Relaxed point defects in CuTeBa2InO3 (P4/nmm)

Each is one defect in a periodic cell, named by the atoms that it adds and removes. Nearby atoms may have rearranged, and its site needn't be the most stable one. Unless it was free, the lattice is the bulk crystal's, which may come from another functional.

One Te vacancy (Ba20Cu10In10O30Te9, charge +2), loosely relaxed in r2SCAN:
79
Lattice="-4.2704 -8.5407 0 -8.5407 4.2704 0 4.2704 0 -17.1947" pbc="T T T"
Cu -3.214 -5.367 -17.156
Cu -3.131 -1.103 -17.158
Cu 0.992 -1.025 -17.155
Cu -1.051 0.982 -17.156
Cu -1.064 -3.123 -17.137
Cu -5.338 1.047 -17.135
Te -3.19 -3.213 -15.54
Te 1.066 -3.166 -15.545
Te -3.194 1.024 -15.541
Te 1.064 1.067 -15.534
Ba -5.339 -5.336 -13.816
Ba -1.061 -5.339 -13.819
Ba -5.34 -1.075 -13.816
Ba -1.065 -1.071 -13.782
Ba -5.327 3.208 -13.816
O -1.041 -7.468 -12.204
O -7.471 -5.315 -12.201
O -3.199 -5.336 -12.194
O -5.357 -3.207 -12.206
O -1.064 -3.221 -12.156
O -7.469 -1.087 -12.203
O -3.217 -1.064 -12.157
O 1.091 -1.067 -12.154
O -5.334 1.069 -12.2
O -1.061 1.086 -12.155
In -3.188 -7.473 -11.81
In -3.209 -3.197 -11.814
In 1.073 -3.209 -11.809
In -3.2 1.077 -11.812
In -7.469 -3.201 -11.749
Ba -5.316 -5.347 -9.993
Ba -1.079 -5.327 -9.992
Ba -5.327 -1.051 -10.005
Ba -1.064 -1.062 -10.025
Ba -5.342 3.195 -9.999
O -3.176 -7.451 -9.736
O -7.469 -3.198 -9.695
O -3.223 -3.217 -9.74
O -7.45 1.049 -9.735
O -3.216 1.092 -9.737
O -5.322 -5.352 -7.454
O -1.088 -5.323 -7.455
O -5.327 -1.053 -7.468
O -1.057 -1.06 -7.477
O -5.346 3.203 -7.459
Ba -3.196 -7.465 -7.166
Ba -7.472 -3.203 -7.154
Ba -3.201 -3.201 -7.176
Ba -7.47 1.069 -7.173
Ba -3.2 1.078 -7.173
In -5.327 -5.343 -5.377
In -9.616 -1.065 -5.378
In -5.333 -1.062 -5.395
In -1.058 -1.058 -5.397
In -5.343 3.211 -5.382
O -7.47 -5.332 -5.025
O -3.201 -5.339 -4.999
O -9.61 -3.198 -5.016
O -5.334 -3.199 -5.036
O -1.066 -3.196 -5.029
O -7.472 -1.072 -5.035
O -3.196 -1.062 -5.032
O -5.34 1.072 -5.028
O -1.058 1.068 -5.011
O -7.472 3.215 -5.007
Ba -7.47 -3.203 -3.382
Ba -3.196 -3.2 -3.388
Ba -7.48 1.054 -3.396
Ba -3.203 1.073 -3.389
Ba -3.203 -7.464 -3.315
Te -5.34 -1.074 -1.552
Te -9.622 -5.366 -1.498
Te -5.331 -5.317 -1.479
Te -9.583 -1.084 -1.487
Te -1.088 -1.079 -1.488
Cu -5.882 -7.472 -0.271
Cu -3.175 -4.756 -0.276
Cu -9.056 -3.245 -0.263
Cu -7.489 2.567 -0.303

One Ba vacancy (Ba19Cu10In10O30Te10, charge -2), loosely relaxed in r2SCAN:
79
Lattice="-4.2704 -8.5407 0 -8.5407 4.2704 0 4.2704 0 -17.1947" pbc="T T T"
Cu -1.022 -7.46 -17.172
Cu -3.186 -5.323 -17.176
Cu -5.351 -3.214 -17.152
Cu -3.198 -1.057 -17.188
Cu -3.141 3.277 -17.175
Te 1.056 -3.19 -15.658
Te -3.186 1.088 -15.657
Te -7.469 -3.172 -15.591
Te -3.207 -3.184 -15.626
Te 1.076 1.067 -15.648
Ba -5.308 -5.362 -13.855
Ba -1.091 -5.315 -13.852
Ba -1.061 -1.057 -13.85
Ba -5.313 -1.027 -13.856
Ba -5.357 3.177 -13.865
O -1.083 -7.483 -12.269
O -7.467 -5.358 -12.262
O -5.319 -3.196 -12.268
O -7.476 -1.052 -12.257
O -1.089 -3.19 -12.162
O 1.06 -1.095 -12.165
O -3.189 -1.043 -12.159
O -1.04 1.057 -12.16
O -3.201 -5.34 -12.096
O -5.335 1.068 -12.105
In -7.472 -3.206 -11.965
In -3.194 -7.482 -11.797
In -3.206 -3.198 -11.795
In 1.067 -3.208 -11.793
In -3.195 1.071 -11.795
Ba -0.971 -5.447 -9.954
Ba -5.436 -5.235 -9.953
Ba -5.441 -1.17 -9.954
Ba -1.069 -1.069 -9.998
Ba -5.234 3.299 -9.952
O -7.473 -3.207 -9.9
O -3.073 -7.602 -9.733
O -3.333 -3.086 -9.73
O -7.589 0.936 -9.729
O -3.082 1.196 -9.731
O -5.08 -5.519 -7.488
O -1.334 -5.178 -7.486
O -1.074 -1.078 -7.47
O -5.173 -0.809 -7.487
O -5.505 2.932 -7.487
Ba -3.188 -7.469 -7.169
Ba -3.221 -3.225 -7.164
Ba -7.457 1.044 -7.163
Ba -3.22 1.076 -7.166
In -5.365 -5.312 -5.456
In -9.584 -1.114 -5.454
In -5.375 -1.101 -5.454
In -5.303 3.219 -5.453
In -1.071 -1.079 -5.386
O -7.464 -5.423 -5.002
O -3.205 -5.349 -4.958
O -9.687 -3.223 -5.005
O -5.264 -3.203 -5.006
O -1.066 -3.213 -5.014
O -3.203 -1.083 -5.01
O -7.486 -1.001 -5
O -5.341 1.059 -4.954
O -1.072 1.055 -5.019
O -7.478 3.196 -5.014
Ba -7.476 -3.215 -3.521
Ba -3.23 -7.47 -3.339
Ba -3.175 -3.227 -3.337
Ba -3.211 1.031 -3.339
Ba -7.471 1.085 -3.335
Te -5.368 -1.088 -1.557
Te -9.582 -5.322 -1.533
Te -5.348 -5.341 -1.536
Te -9.6 -1.106 -1.525
Te -1.062 -1.076 -1.486
Cu -3.214 -5.321 -0.014
Cu -5.365 -3.204 -0.006
Cu -3.267 -1.037 -0.024
Cu -9.602 1.027 -0.001
Cu -5.322 1.07 -0.025

One Cu vacancy (Ba20Cu9In10O30Te10, charge -1), loosely relaxed in r2SCAN:
79
Lattice="-4.2704 -8.5407 0 -8.5407 4.2704 0 4.2704 0 -17.1947" pbc="T T T"
Cu -1.046 -7.449 -17.162
Cu -3.218 -5.357 -17.192
Cu -1.085 -3.207 -17.161
Cu -3.192 -1.064 -17.186
Te -7.452 -3.207 -15.677
Te -3.224 -3.213 -15.673
Te 1.077 -3.199 -15.664
Te -3.204 1.071 -15.655
Te 1.062 1.056 -15.653
Ba -5.337 -5.322 -13.9
Ba -1.077 -5.348 -13.897
Ba -5.337 -1.09 -13.908
Ba -1.089 -1.099 -13.884
Ba -5.324 3.219 -13.888
O -7.471 -5.34 -12.153
O -3.21 -5.345 -12.153
O -5.341 -3.205 -12.152
O -7.471 -1.069 -12.156
O 1.065 -1.071 -12.16
O -5.336 1.062 -12.169
O -1.073 1.062 -12.166
O -1.079 -7.478 -12.141
O -1.061 -3.213 -12.14
O -3.21 -1.071 -12.148
In -3.213 -7.478 -11.826
In -7.481 -3.205 -11.84
In -3.201 -3.209 -11.841
In 1.074 -3.205 -11.826
In -3.205 1.066 -11.833
Ba -5.343 -5.337 -10.039
Ba -1.069 -5.343 -10.047
Ba -5.342 -1.079 -10.037
Ba -1.07 -1.068 -10.04
Ba -5.337 3.2 -10.038
O -3.213 -7.48 -9.729
O -7.474 -3.208 -9.739
O -3.2 -3.21 -9.74
O -7.462 1.068 -9.729
O -3.21 1.065 -9.736
O -5.345 -5.33 -7.46
O -1.07 -5.338 -7.464
O -5.338 -1.084 -7.463
O -1.078 -1.06 -7.464
O -5.34 3.217 -7.457
Ba -3.206 -7.468 -7.155
Ba -7.481 -3.204 -7.157
Ba -3.205 -3.204 -7.161
Ba -7.472 1.071 -7.151
Ba -3.208 1.073 -7.16
In -5.343 -5.335 -5.364
In -9.61 -1.063 -5.363
In -5.342 -1.074 -5.367
In -1.073 -1.059 -5.367
In -5.345 3.205 -5.357
O -1.069 -3.194 -5.058
O -5.345 1.063 -5.064
O -7.479 -5.335 -5.034
O -3.206 -5.334 -5.038
O -9.616 -3.198 -5.046
O -5.341 -3.204 -5.035
O -7.475 -1.063 -5.037
O -3.207 -1.065 -5.036
O -1.074 1.073 -5.04
O -7.481 3.212 -5.035
Ba -3.199 -7.465 -3.291
Ba -7.488 -3.194 -3.302
Ba -3.192 -3.198 -3.309
Ba -7.479 1.074 -3.295
Ba -3.226 1.068 -3.311
Te -9.625 -5.305 -1.525
Te -5.343 -5.333 -1.534
Te -9.599 -1.093 -1.522
Te -5.336 -1.071 -1.533
Te -1.076 -1.051 -1.526
Cu -3.201 -5.34 -0.008
Cu -3.204 -1.07 -0.005
Cu -9.592 1.046 -0.025
Cu -5.342 1.107 -0.026
Cu -7.469 3.191 -0.003

One In vacancy (Ba20Cu10In9O30Te10, charge -3), relaxed in r2SCAN:
79
Lattice="-4.2704 -8.5407 0 -8.5407 4.2704 0 4.2704 0 -17.1947" pbc="T T T"
Te -7.466 -3.203 -15.84
Te -3.161 -3.244 -15.685
Te 1.114 -3.155 -15.669
Te -3.219 1.032 -15.68
Te 1.053 1.103 -15.67
Ba -1.064 -1.061 -13.875
Ba -5.399 -5.244 -13.753
Ba -5.425 -1.129 -13.753
Ba -0.995 -5.422 -13.75
Ba -5.237 3.274 -13.747
O -1.237 -7.485 -12.174
O -5.161 -3.18 -12.178
O -1.094 -3.167 -12.229
O 1.04 -1.091 -12.22
O -3.168 -1.033 -12.22
O -7.487 -0.889 -12.17
O -1.035 1.045 -12.228
O -3.179 3.036 -12.17
O -3.2 -5.333 -12.064
O -5.334 1.071 -12.069
In -3.261 -7.467 -11.768
In -3.138 -3.199 -11.767
In 1.071 -3.135 -11.767
In -3.199 1.012 -11.768
Ba -0.819 -5.561 -10.143
Ba -5.584 -5.104 -10.14
Ba -5.559 -1.309 -10.142
Ba -5.113 3.448 -10.142
Ba -1.065 -1.062 -10.006
O -3.163 -7.681 -9.687
O -3.239 -2.984 -9.686
O -7.681 1.034 -9.686
O -2.989 1.115 -9.686
O -7.474 -3.199 -9.507
O -5.377 -1.002 -7.456
O -1.134 -5.38 -7.45
O -5.274 -5.298 -7.448
O -1.067 -1.064 -7.434
O -5.298 3.146 -7.449
Ba -3.216 -7.447 -7.223
Ba -3.19 -3.229 -7.226
Ba -7.448 1.082 -7.224
Ba -3.226 1.056 -7.226
Ba -7.476 -3.205 -7.077
In -5.331 -5.339 -5.372
In -9.619 -1.068 -5.373
In -5.339 -1.061 -5.382
In -1.067 -1.069 -5.367
In -5.337 3.196 -5.372
O -7.464 -5.341 -5.001
O -3.205 -5.341 -4.973
O -9.611 -3.211 -5.003
O -5.337 -3.193 -5.011
O -1.067 -3.205 -5.028
O -7.481 -1.068 -5.007
O -3.206 -1.073 -5.025
O -5.337 1.065 -4.987
O -1.069 1.067 -5.024
O -7.471 3.201 -5.019
Ba -3.201 -7.486 -3.331
Ba -7.469 -3.2 -3.317
Ba -3.211 -3.201 -3.341
Ba -7.474 1.057 -3.341
Ba -3.198 1.06 -3.342
Te -9.6 -5.355 -1.623
Te -5.338 -5.348 -1.608
Te -9.607 -1.079 -1.607
Te -5.334 -1.074 -1.555
Te -1.072 -1.097 -1.61
Cu -5.42 -7.509 -0.056
Cu -7.469 -5.359 -0.054
Cu -9.504 -3.228 -0.053
Cu -7.466 3.092 -0.06
Cu -3.209 -5.221 -0.037
Cu -5.279 -3.25 -0.005
Cu -7.488 -1.115 -0.011
Cu -3.174 -1.021 -0.01
Cu -9.597 1.029 -0.036
Cu -5.343 1.1 -0.007

One interstitial O atom (Ba20Cu10In10O31Te10, charge -2), loosely relaxed in r2SCAN:
81
Lattice="-4.2704 -8.5407 0 -8.5407 4.2704 0 4.2704 0 -17.1947" pbc="T T T"
Te 1.173 -3.151 -15.694
Te -7.366 -3.138 -15.698
Te -3.117 -3.121 -15.672
Te -3.121 1.131 -15.673
Te 1.139 1.143 -15.722
Ba -1.003 -5.296 -13.92
Ba -0.999 -1.015 -13.905
Ba -5.283 3.246 -13.913
Ba -5.277 -5.273 -13.823
Ba -5.285 -1.04 -13.82
O -1.064 -7.432 -12.395
O -0.989 -3.163 -12.386
O -5.304 1.122 -12.259
O -1.021 1.095 -12.259
O -7.434 -5.309 -12.232
O -3.147 -5.284 -12.188
O -7.429 -1.058 -12.173
O -3.144 -1.031 -12.228
O 1.119 -1.033 -12.203
O -5.299 -3.166 -12.091
In -3.157 -7.429 -11.853
In 1.103 -3.182 -11.853
In -7.492 -3.189 -11.816
In -3.108 -3.157 -11.825
In -3.165 1.099 -11.839
Ba -1.048 -5.317 -10.047
Ba -0.999 -1.033 -10.039
Ba -5.361 3.197 -10.037
Ba -5.327 -5.318 -9.937
Ba -5.293 -1.099 -9.934
O -3.122 -7.466 -9.773
O -8.02 -3.253 -9.822
O -2.631 -3.095 -9.817
O -7.517 1.128 -9.774
O -3.18 1.097 -9.766
O -5.337 -3.212 -8.621
O -1.094 -5.347 -7.467
O -5.391 3.115 -7.453
O -5.287 -5.918 -7.415
O -1.064 -1.024 -7.45
O -5.441 -0.531 -7.412
Ba -7.446 -3.205 -7.299
Ba -3.238 -3.243 -7.298
Ba -3.204 -7.54 -7.189
Ba -3.217 1.045 -7.183
Ba -7.51 1.095 -7.191
In -5.356 -5.431 -5.412
In -9.639 -1.103 -5.394
In -1.111 -1.098 -5.37
In -5.385 -1.049 -5.414
In -5.359 3.161 -5.373
O -5.376 -3.241 -5.152
O -7.485 -5.39 -5.04
O -3.233 -5.394 -4.997
O -9.665 -3.245 -4.983
O -1.096 -3.234 -4.974
O -7.508 -1.102 -5.003
O -3.258 -1.107 -5.046
O -7.506 3.16 -5.022
O -1.115 0.994 -4.838
O -5.38 1.065 -4.841
Ba -7.511 -3.253 -3.414
Ba -3.27 -3.246 -3.407
Ba -3.248 -7.537 -3.321
Ba -7.528 1.026 -3.322
Ba -3.262 1.01 -3.307
Te -5.407 -5.393 -1.56
Te -9.684 -1.136 -1.572
Te -9.68 -5.407 -1.531
Te -5.447 -1.171 -1.549
Te -1.169 -1.141 -1.525
Cu -5.199 -7.542 -0.023
Cu -7.563 -5.219 -0.021
Cu -3.294 -5.242 -0.045
Cu -9.463 -3.282 -0.03
Cu -5.219 -3.318 -0.007
Cu -7.608 -0.977 -0.014
Cu -3.354 -0.991 -0.025
Cu -9.481 0.956 -0.016
Cu -5.254 0.954 -0.034
Cu -7.596 3.277 -0.019

One interstitial Te atom (Ba20Cu10In10O30Te11, charge -2), relaxed in r2SCAN:
81
Lattice="-4.2704 -8.5407 0 -8.5407 4.2704 0 4.2704 0 -17.1947" pbc="T T T"
Cu -1.076 -7.545 -17.18
Cu -3.314 -5.326 -17.178
Cu 1.048 -5.283 -17.192
Cu -3.289 -1.087 -17.165
Cu 1.091 -1.023 -17.16
Cu -1.042 1.161 -17.168
Cu -3.186 3.17 -17.191
Cu -1.027 -3.239 -17.145
Te -7.424 -3.202 -15.704
Te -3.197 -3.205 -15.622
Te 1.119 -3.19 -15.628
Te -3.192 1.066 -15.632
Te 1.073 1.098 -15.62
Ba -1.037 -5.336 -13.949
Ba -1.055 -1.066 -13.939
Ba -5.307 3.219 -13.935
Ba -5.317 -5.289 -13.833
Ba -5.345 -1.109 -13.838
O -1.062 -7.462 -12.413
O -1.044 -3.203 -12.42
O -3.195 -1.059 -12.253
O -5.349 1.086 -12.254
O -1.034 1.057 -12.257
O -7.457 -5.339 -12.235
O -3.184 -5.311 -12.16
O -7.465 -1.087 -12.153
O 1.084 -1.061 -12.243
O -5.329 -3.198 -12.03
In -3.141 -7.471 -11.926
In 1.031 -3.193 -11.925
In -3.192 1.069 -11.942
In -7.494 -3.226 -11.765
In -3.158 -3.173 -11.783
Ba -1.063 -5.334 -10.114
Ba -0.969 -1.004 -10.068
Ba -5.421 3.145 -10.062
Ba -5.331 -5.659 -10.021
Ba -5.322 -0.749 -10.024
O -3.192 1.065 -9.85
O -3.156 -7.512 -9.828
O -8.145 -3.3 -9.817
O -2.528 -3.088 -9.828
O -7.507 1.118 -9.829
Te -5.342 -3.202 -7.943
O -5.294 -6.229 -7.523
O -5.381 -0.176 -7.528
O -1.084 -5.342 -7.408
O -0.877 -1.006 -7.389
O -5.535 3.134 -7.384
Ba -2.409 -3.135 -7.258
Ba -8.278 -3.271 -7.245
Ba -3.265 -7.557 -7.128
Ba -7.416 1.145 -7.132
Ba -3.204 1.068 -7.101
In -5.331 -5.176 -5.684
In -5.358 -1.235 -5.691
In -9.622 -1.072 -5.265
In -1.038 -0.991 -5.264
In -5.381 3.112 -5.257
O -7.489 -5.315 -5.133
O -3.215 -5.296 -5.059
O -7.483 -1.12 -5.076
O -3.199 -1.102 -5.136
O -9.697 -3.23 -4.906
O -1.005 -3.186 -4.909
O -5.347 1.01 -4.861
O -1.08 1.108 -4.862
O -7.481 3.195 -4.852
O -5.346 -3.203 -4.698
Ba -3.214 1.044 -3.363
Ba -3.277 -7.41 -3.299
Ba -7.46 -3.219 -3.345
Ba -3.242 -3.188 -3.336
Ba -7.434 0.98 -3.305
Te -9.637 -5.336 -1.583
Te -5.396 -5.357 -1.453
Te -9.636 -1.091 -1.545
Te -1.072 -1.109 -1.52
Te -5.348 -1.07 -1.418
Cu -9.529 -3.241 -0.023
Cu -9.585 1.01 -0.001

One interstitial Ba atom (Ba21Cu10In10O30Te10, charge +2), loosely relaxed in r2SCAN:
81
Lattice="-4.2704 -8.5407 0 -8.5407 4.2704 0 4.2704 0 -17.1947" pbc="T T T"
Te -7.624 -3.209 -15.726
Te -3.369 -3.212 -15.744
Te 0.9 -3.211 -15.711
Te -3.347 1.036 -15.736
Te 0.913 1.061 -15.681
Ba -1.205 -5.317 -13.981
Ba -5.424 -1.095 -13.989
Ba -1.202 -1.061 -13.959
Ba -5.399 3.164 -13.989
Ba -5.442 -5.346 -13.922
O -1.14 -7.479 -12.314
O -1.169 -3.156 -12.255
O -7.617 -1.086 -12.321
O 1.053 -1.068 -12.331
O -5.38 0.991 -12.265
O -7.547 -5.378 -12.215
O -3.297 -5.312 -12.21
O -5.419 -3.17 -12.208
O -1.13 1.025 -12.201
In 0.995 -3.211 -12.077
In -3.23 -7.428 -11.979
In -7.59 -3.266 -11.974
In -3.284 -3.199 -11.761
In -3.264 1.049 -11.762
O -3.263 -1.075 -11.607
Ba -5.923 -1.073 -10.296
Ba -0.589 -1.077 -10.272
Ba -1.189 -5.381 -10.088
Ba -5.31 3.23 -10.077
Ba -5.379 -5.352 -10.046
O -3.175 -7.493 -9.855
O -7.615 -3.194 -9.853
O -7.526 1.063 -9.931
O -3.262 -3.468 -9.652
O -3.254 1.319 -9.651
Ba -3.252 -1.075 -8.644
O -5.609 -1.066 -7.626
O -0.827 -1.077 -7.63
O -1.072 -5.43 -7.42
O -5.316 -5.348 -7.354
O -5.315 3.287 -7.425
Ba -3.172 -7.552 -7.194
Ba -7.515 -3.133 -7.201
Ba -7.477 1.058 -7.228
Ba -3.178 -3.74 -6.999
Ba -3.187 1.598 -6.998
O -3.192 -1.068 -5.651
In -5.316 -1.065 -5.519
In -1.063 -1.081 -5.523
In -9.538 -1.119 -5.294
In -5.373 3.242 -5.304
In -5.316 -5.341 -5.212
O -1.079 -3.214 -5.088
O -7.423 -1.057 -5.054
O -5.278 1.074 -5.087
O -7.488 3.187 -5.068
O -7.457 -5.277 -4.952
O -9.581 -3.209 -4.969
O -5.25 -3.181 -5.034
O -1.099 1.035 -5.038
O -3.174 -5.403 -4.945
Ba -7.433 1.066 -3.357
Ba -3.197 -7.518 -3.299
Ba -7.402 -3.166 -3.302
Ba -3.144 -3.178 -3.315
Ba -3.176 1.039 -3.321
Te -9.511 -5.347 -1.593
Te -5.258 -5.339 -1.582
Te -9.543 -1.072 -1.593
Te -5.226 -1.048 -1.557
Te -0.989 -1.09 -1.529
Cu -7.355 -5.382 -0.055
Cu -9.814 -3.204 -0.07
Cu -5.567 -3.198 -0.082
Cu -7.347 -1.102 -0.073
Cu -5.558 -7.46 -0.041
Cu -3.089 -5.354 -0.048
Cu -3.075 -1.043 -0.015
Cu -9.826 1.024 -0.042
Cu -5.537 1.089 -0.04
Cu -7.285 3.199 -0.02

One interstitial Cu atom (Ba20Cu11In10O30Te10, charge +1), loosely relaxed in r2SCAN:
81
Lattice="-4.2704 -8.5407 0 -8.5407 4.2704 0 4.2704 0 -17.1947" pbc="T T T"
Cu -3.332 -5.352 -17.171
Cu 0.936 -1.024 -17.18
Cu -0.913 0.989 -17.158
Cu 0.589 -5.29 -17.143
Cu -5.239 -3.599 -17.147
Cu -5.661 -1.302 -16.55
Te 1.191 -3.209 -15.707
Te -3.15 -3.114 -15.706
Te -7.362 -3.126 -15.645
Te 1.186 1.101 -15.635
Te -3.101 1.156 -15.649
Ba -5.257 -5.298 -13.809
Ba -1.024 -5.283 -13.819
Ba -1.007 -1.048 -13.838
Ba -5.275 3.23 -13.825
Ba -5.239 -1.006 -13.63
O -1.02 -7.443 -12.181
O -7.412 -5.301 -12.183
O -1.029 -3.169 -12.18
O 1.118 -1.05 -12.181
O -1.016 1.096 -12.176
O -3.144 -5.312 -12.146
O -5.288 -3.17 -12.087
O -7.429 -1.039 -12.098
O -3.125 -1.034 -12.059
O -5.29 1.121 -12.071
In -3.155 -7.455 -11.808
In -7.439 -3.184 -11.767
In -3.145 -3.188 -11.754
In 1.092 -3.168 -11.763
In -3.136 1.12 -11.761
Ba -5.301 -5.326 -9.989
Ba -1.05 -5.331 -9.984
Ba -5.316 -1.048 -9.96
Ba -1.029 -1.043 -9.992
Ba -5.314 3.221 -9.991
O -3.166 -7.469 -9.727
O -7.472 -3.21 -9.693
O -3.147 -3.221 -9.683
O -7.488 1.1 -9.692
O -3.136 1.143 -9.689
O -5.375 -1.073 -7.457
O -1.099 -1.06 -7.459
O -5.364 3.175 -7.454
O -5.333 -5.358 -7.448
O -1.12 -5.382 -7.445
Ba -3.226 -7.492 -7.152
Ba -7.509 -3.226 -7.137
Ba -3.225 -3.24 -7.132
Ba -7.503 1.052 -7.143
Ba -3.219 1.055 -7.14
In -5.372 -5.369 -5.366
In -9.656 -1.101 -5.362
In -5.382 -1.094 -5.379
In -1.111 -1.094 -5.383
In -5.377 3.171 -5.375
O -1.126 -3.227 -5.052
O -7.51 -5.382 -5.036
O -3.246 -5.37 -4.997
O -9.663 -3.24 -5.028
O -5.391 -3.229 -5.04
O -7.517 -1.103 -5.043
O -3.247 -1.107 -5.033
O -5.387 1.038 -5.032
O -1.121 1.035 -5.025
O -7.517 3.167 -5.041
Ba -3.284 -7.531 -3.354
Ba -7.526 -3.242 -3.369
Ba -7.53 1.037 -3.382
Ba -3.264 0.992 -3.364
Ba -3.283 -3.215 -3.349
Te -9.67 -1.093 -1.779
Te -9.681 -5.471 -1.592
Te -5.496 -5.397 -1.602
Te -5.429 -1.112 -1.523
Te -1.135 -1.102 -1.5
Cu -5.193 -7.497 -0.001
Cu -5.254 -3.257 -0.02
Cu -7.571 -0.916 -0.033
Cu -9.42 1.024 -0.043
Cu -7.525 3.31 -0.019

One interstitial In atom (Ba20Cu10In11O30Te10, charge +3), loosely relaxed in r2SCAN:
81
Lattice="-4.2704 -8.5407 0 -8.5407 4.2704 0 4.2704 0 -17.1947" pbc="T T T"
Cu -1.161 -7.51 -17.193
Cu 1.178 -1.021 -17.176
Cu -1.077 1.116 -17.174
Te -7.509 -3.194 -15.721
Te -3.222 -3.228 -15.685
Te -3.237 1.07 -15.681
Te 1.027 -3.181 -15.642
Te 1.049 1.068 -15.6
Ba -5.36 -5.326 -13.966
Ba -5.371 -1.076 -13.976
Ba -1.072 -5.338 -13.854
Ba -1.125 -1.088 -13.911
Ba -5.31 3.227 -13.91
O -5.35 -3.199 -12.267
O 1.056 -1.068 -12.242
O -1.075 1.025 -12.245
O -5.355 1.107 -12.249
O -3.215 -5.357 -12.107
O -7.446 -5.326 -12.135
O -3.258 -1.082 -12.147
O -7.487 -1.049 -12.1
O -1 -7.465 -11.969
O -1.155 -3.211 -11.973
In -3.215 1.066 -11.971
In -3.169 -7.511 -11.905
In 1.013 -3.164 -11.901
In -7.399 -3.201 -11.798
In -3.298 -3.207 -11.809
Ba -5.351 -5.751 -10.254
Ba -5.342 -0.658 -10.255
Ba -1.084 -5.337 -10.06
Ba -1.033 -1.052 -10.054
Ba -5.387 3.187 -10.05
O -3.309 -7.554 -9.784
O -7.38 1.149 -9.783
O -3.209 1.064 -9.815
O -7.138 -3.17 -9.634
O -3.53 -3.248 -9.641
In -5.331 -3.205 -8.594
O -5.365 -5.012 -7.557
O -5.293 -1.397 -7.56
O -1.063 -5.343 -7.383
O -0.979 -1.171 -7.417
O -5.417 3.301 -7.414
Ba -3.178 -7.513 -7.144
Ba -7.484 1.104 -7.148
Ba -3.196 1.066 -7.145
Ba -7.88 -3.201 -6.942
Ba -2.784 -3.215 -6.938
In -5.33 -5.255 -5.388
In -5.323 -1.151 -5.395
In -1.017 -1.027 -5.299
In -5.365 3.155 -5.296
In -9.598 -1.073 -5.224
O -5.318 0.988 -5.242
O -1.064 1.141 -5.241
O -7.482 -5.342 -5.092
O -3.171 -1.071 -5.092
O -3.205 -5.301 -5.044
O -9.639 -3.213 -4.951
O -1.012 -3.2 -4.959
O -7.448 -1.11 -5.049
O -5.323 -3.202 -4.938
O -7.462 3.199 -4.949
Ba -3.183 1.058 -3.354
Ba -3.206 -7.447 -3.283
Ba -7.432 1.026 -3.287
Ba -7.443 -3.203 -3.23
Ba -3.2 -3.19 -3.228
Te -9.573 -5.348 -1.577
Te -1.027 -1.073 -1.559
Te -5.329 -5.364 -1.529
Te -9.58 -1.068 -1.528
Te -5.272 -1.042 -1.49
Cu -7.468 -5.388 -0.005
Cu -3.196 -5.288 -0.001
Cu -9.614 -3.22 -0.02
Cu -5.363 -3.219 -0.012
Cu -7.424 -1.081 -0.007
Cu -9.683 1.069 -0.002
Cu -7.41 3.185 -0.042

One interstitial In atom (Ba20Cu10In11O30Te10, charge +1), loosely relaxed in r2SCAN:
81
Lattice="-4.2704 -8.5407 0 -8.5407 4.2704 0 4.2704 0 -17.1947" pbc="T T T"
Cu -3.263 -5.45 -17.19
Cu 1.001 -1.054 -17.168
In -5.291 -1.09 -16.906
Cu 0.426 -5.342 -16.805
Cu -5.298 -3.83 -16.776
Cu -2.534 -1.079 -16.75
Cu -5.333 1.646 -16.769
Te -7.516 -3.262 -15.584
Te -3.09 -3.287 -15.571
Te 1.09 1.043 -15.588
Te -3.107 1.127 -15.551
Te 1.023 -3.174 -15.547
Ba -1.051 -5.38 -13.736
Ba -5.288 -5.339 -13.74
Ba -5.313 -1.085 -13.701
Ba -1.042 -1.061 -13.734
Ba -5.342 3.194 -13.747
O -1.052 -3.216 -12.151
O -1.056 -7.498 -12.127
O -3.18 -5.351 -12.109
O -7.452 -5.341 -12.146
O -5.316 -3.214 -12.094
O -7.455 -1.086 -12.12
O -3.18 -1.075 -12.109
O 1.083 -1.077 -12.097
O -5.334 1.06 -12.118
O -1.044 1.067 -12.112
In -7.463 -3.217 -11.76
In -3.173 -3.218 -11.759
In 1.068 -3.218 -11.762
In -3.188 1.068 -11.796
In -3.183 -7.483 -11.75
Ba -5.343 -5.357 -9.994
Ba -1.061 -5.351 -9.966
Ba -5.323 -1.068 -9.995
Ba -1.071 -1.072 -9.993
Ba -5.323 3.184 -9.994
O -3.17 -7.46 -9.689
O -7.488 -3.216 -9.698
O -3.152 -3.213 -9.696
O -7.501 1.03 -9.7
O -3.203 1.08 -9.734
O -5.419 -5.372 -7.501
O -5.308 -1.025 -7.505
O -1.123 -0.981 -7.506
O -5.328 3.112 -7.502
O -1.09 -5.35 -7.447
Ba -3.213 -7.469 -7.161
Ba -7.511 -3.196 -7.163
Ba -3.209 -3.232 -7.164
Ba -7.504 1.042 -7.166
Ba -3.223 1.063 -7.202
In -5.38 -5.357 -5.437
In -9.638 -1.076 -5.358
In -5.353 -1.055 -5.441
In -1.11 -1.059 -5.445
In -5.352 3.178 -5.439
O -1.113 -3.161 -5.16
O -3.279 -5.354 -5.142
O -9.63 -3.261 -5.146
O -5.373 -3.204 -5.111
O -7.456 -1.062 -5.134
O -7.504 3.194 -5.105
O -7.491 -5.36 -5.033
O -3.241 -1.052 -5.04
O -5.351 1.072 -5.019
O -1.119 1.051 -5.03
Ba -3.294 -7.538 -3.426
Ba -7.462 -3.247 -3.428
Ba -3.293 -3.153 -3.435
Ba -7.469 1.116 -3.428
Ba -3.23 1.066 -3.374
Te -9.672 -1.077 -2.393
Te -9.649 -5.363 -1.576
Te -5.402 -5.329 -1.575
Te -5.356 -1.051 -1.598
Te -1.118 -1.057 -1.545
Cu -5.371 -7.445 -0.008
Cu -5.265 -3.161 -0.038
Cu -5.246 1.06 -0.001
Cu -7.509 3.199 -0.017
